Relaxed surfaces of MnGeRh2 (Fm-3m)

Miller indices refer to the conventional cell with roughly a = 6.0 Å. A slab's termination, or an adsorbate's site, needn't be the most stable one. Unless it was free, the lattice is the bulk crystal's, which may come from another functional.

A (221) slab (11 Ge, 11 Mn and 22 Rh atoms, net moment 51.2 μB), relaxed in r2SCAN:
44
Lattice="4.2683 0 0 0 12.805 0 0 0 25.4066" pbc="T T F"
Rh 2.134 4.137 7.45
Ge 0 2.837 7.708
Mn 2.134 9.257 7.699
Rh 2.134 1.449 8.329
Rh 0 7.793 8.388
Mn 0 12.703 8.417
Ge 2.134 6.352 8.614
Rh 0 4.986 9.242
Rh 2.134 11.343 9.259
Ge 0 10.01 9.537
Mn 2.134 3.547 9.765
Rh 0 2.092 10.214
Rh 2.134 8.537 10.226
Ge 2.134 0.683 10.666
Mn 0 7.108 10.752
Rh 2.134 5.703 11.222
Rh 0 12.101 11.188
Ge 0 4.253 11.683
Mn 2.134 10.674 11.694
Rh 2.134 2.838 12.227
Rh 0 9.272 12.167
Mn 0 1.423 12.703
Ge 2.134 7.825 12.703
Rh 2.134 0.008 13.179
Rh 0 6.379 13.239
Mn 2.134 4.977 13.713
Ge 0 11.397 13.724
Rh 0 3.549 14.219
Rh 2.134 9.947 14.185
Ge 2.134 2.162 14.741
Mn 0 8.542 14.655
Rh 0 0.754 15.192
Rh 2.134 7.114 15.181
Mn 2.134 12.103 15.641
Ge 0 5.641 15.869
Rh 2.134 4.308 16.148
Rh 0 10.665 16.165
Ge 2.134 9.299 16.793
Mn 0 2.948 16.989
Rh 0 7.858 17.019
Rh 2.134 1.396 17.078
Ge 0 0.009 17.699
Mn 2.134 6.393 17.708
Rh 2.134 11.514 17.956
